Relaxed surfaces of MnSnRu (F-43m)

Miller indices refer to the conventional cell with roughly a = 6.1 Å. A slab's termination, or an adsorbate's site, needn't be the most stable one. Unless it was free, the lattice is the bulk crystal's, which may come from another functional.

A (210) slab (8 Mn, 8 Ru and 8 Sn atoms, net moment 1.3 μB), relaxed in r2SCAN with the first 9 atoms held:
24
Lattice="6.0248 0 0 3.0124 6.9484 0 0 0 24.5997" pbc="T T F"
Ru 4.519 0.967 10.603
Sn 3.012 5.852 11.282
Mn 6.025 5.852 11.282
Ru 7.531 3.788 11.961
Sn 3.012 1.724 12.639
Mn 6.025 1.724 12.639
Ru 4.519 6.609 13.318
Mn 3.012 4.546 13.996
Sn 6.025 4.546 13.996
Sn 2.863 4.429 7.276
Mn 6.011 4.371 7.335
Ru 1.426 2.395 7.971
Sn 2.997 0.334 8.559
Mn 6.107 0.345 8.687
Ru 4.491 5.188 9.129
Mn 2.941 3.062 9.915
Sn 5.937 3.108 9.982
Mn 7.628 6.66 13.548
Ru 4.693 2.207 14.72
Mn 1.417 2.405 14.83
Ru 3.076 0.416 15.517
Sn 0.304 0.161 15.818
Ru 7.635 5.18 15.946
Sn 3.256 3.221 16.688

A (311) slab (24 Mn, 24 Ru and 24 Sn atoms, net moment 2.2 μB), relaxed in r2SCAN with the first 28 atoms held:
72
Lattice="7.5733 0 0 2.0127 16.4649 0 0 0 25.3562" pbc="T T F"
Ru 7.669 2.149 10.855
Ru 6.279 6.265 10.855
Ru 4.889 10.381 10.855
Ru 3.499 14.497 10.855
Sn 5.177 1.395 11.311
Sn 3.787 5.511 11.311
Sn 2.396 9.628 11.311
Sn 8.58 13.744 11.311
Mn 6.375 4.005 12.222
Mn 4.985 8.121 12.222
Mn 3.595 12.237 12.222
Mn 2.205 16.353 12.222
Ru 3.883 3.251 12.678
Ru 2.492 7.367 12.678
Ru 8.676 11.483 12.678
Ru 7.285 15.6 12.678
Sn 1.39 2.498 13.134
Sn 7.573 6.614 13.134
Sn 6.183 10.73 13.134
Sn 4.793 14.846 13.134
Mn 3.979 0.991 14.045
Mn 2.588 5.107 14.045
Mn 1.198 9.223 14.045
Mn 7.381 13.339 14.045
Ru 1.486 0.237 14.501
Ru 7.669 4.353 14.501
Ru 6.279 8.47 14.501
Ru 4.889 12.586 14.501
Ru 3.375 12.68 7.349
Ru 2.244 15.948 7.344
Sn 8.678 11.566 7.761
Sn 7.306 15.602 7.772
Sn 4.161 3.364 7.953
Sn 2.9 7.618 8.054
Mn 6.578 1.487 8.604
Mn 3.524 10.354 8.626
Mn 5.102 5.91 8.69
Mn 2.216 14.116 8.739
Ru 3.992 1.059 9.018
Ru 2.618 5.208 8.984
Ru 8.699 9.258 9.027
Ru 7.32 13.363 9.061
Sn 1.491 0.301 9.473
Sn 6.157 8.546 9.462
Sn 4.836 12.666 9.499
Sn 7.705 4.424 9.556
Mn 2.623 2.881 10.416
Mn 1.223 7.005 10.426
Mn 7.41 11.09 10.415
Mn 6.006 15.2 10.414
Mn 6.523 1.782 13.9
Sn 8.519 15.714 14.95
Sn 3.859 7.656 15.023
Sn 2.452 11.781 14.987
Sn 4.948 3.823 15.078
Mn 1.289 6.934 15.374
Mn 4.727 10.221 15.713
Mn 7.455 10.965 15.768
Mn 2.324 2.847 15.894
Mn 6.181 6.138 15.921
Mn 3.456 14.426 15.909
Ru 5.364 1.416 16.244
Ru 2.128 9.384 16.2
Ru 3.13 5.411 16.289
Ru 8.542 13.515 16.317
Ru 0.488 0.712 16.649
Sn 6.002 13.482 16.74
Sn 3.112 0.199 16.865
Sn 7.236 3.19 17.096
Ru 0.788 5.577 17.249
Sn 7.455 8.296 17.225
Mn 8.085 15.704 17.664

A (111) slab (6 Mn, 6 Ru and 6 Sn atoms), relaxed in r2SCAN with the first 6 atoms held:
18
Lattice="4.2602 0 0 0 7.5733 0 0 0 23.2256" pbc="T T F"
Sn 2.13 1.39 10.732
Sn 0 5.177 10.732
Ru 0 2.684 11.613
Ru 2.13 6.471 11.613
Mn 0 0.192 12.493
Mn 2.13 3.979 12.493
Sn 2.13 3.777 7.346
Sn 0 7.564 7.346
Ru 2.13 1.275 8.124
Ru 0 5.062 8.124
Mn 0 2.589 8.987
Mn 2.13 6.376 8.987
Sn 0 2.766 14.235
Sn 2.13 6.553 14.235
Ru 0 0.253 15.115
Ru 2.13 4.04 15.115
Mn 2.13 1.574 15.769
Mn 0 5.361 15.769

A (211) slab (20 Mn, 20 Ru and 20 Sn atoms, net moment 1.9 μB), relaxed in r2SCAN with the first 18 atoms held:
60
Lattice="8.5204 0 0 4.2602 10.5736 0 0 0 27.0338" pbc="T T F"
Mn 4.26 1.579 12.256
Mn 8.52 1.579 12.256
Sn 4.26 6.866 12.256
Sn 8.52 6.866 12.256
Ru 4.26 9.509 12.256
Ru 8.52 9.509 12.256
Sn 2.13 3.295 13.517
Sn 6.39 3.295 13.517
Ru 6.39 5.939 13.517
Ru 10.65 5.939 13.517
Mn 6.39 8.582 13.517
Mn 10.65 8.582 13.517
Ru 4.26 2.369 14.778
Ru 8.52 2.369 14.778
Mn 4.26 5.012 14.778
Mn 8.52 5.012 14.778
Sn 4.26 10.299 14.778
Sn 8.52 10.299 14.778
Sn 8.52 10.499 7.346
Ru 4.26 2.513 7.375
Mn 8.52 5.199 7.469
Ru 6.275 9.763 8.509
Ru 10.766 9.763 8.509
Mn 2.322 1.666 8.607
Mn 6.199 1.666 8.607
Sn 6.381 7.154 8.635
Sn 10.659 7.154 8.635
Sn 8.52 3.33 9.671
Ru 8.52 6.044 9.696
Ru 4.26 6.147 9.745
Mn 8.52 8.833 9.703
Sn 4.26 3.512 9.78
Mn 4.26 8.735 9.809
Ru 2.115 2.533 10.985
Ru 6.406 2.533 10.985
Mn 2.12 5.144 11.013
Mn 6.4 5.144 11.013
Sn 6.391 10.442 11.015
Sn 10.65 10.442 11.015
Mn 2.132 1.271 15.699
Mn 6.389 1.271 15.699
Mn 4.26 7.908 15.949
Sn 6.549 6.644 16.12
Sn 10.492 6.644 16.12
Ru 6.509 9.352 16.309
Ru 10.532 9.352 16.309
Mn 2.146 3.863 16.402
Mn 6.374 3.863 16.402
Ru 4.26 5.39 17.128
Ru 8.52 5.292 17.202
Sn 8.52 2.59 17.63
Mn 8.52 7.932 17.556
Ru 4.26 9.969 17.595
Mn 8.52 10.572 17.57
Sn 4.26 2.751 17.835
Ru 2.115 1.16 18.04
Ru 6.405 1.16 18.04
Sn 4.26 7.447 18.782
Sn 6.492 9.318 19.142
Sn 10.549 9.318 19.142
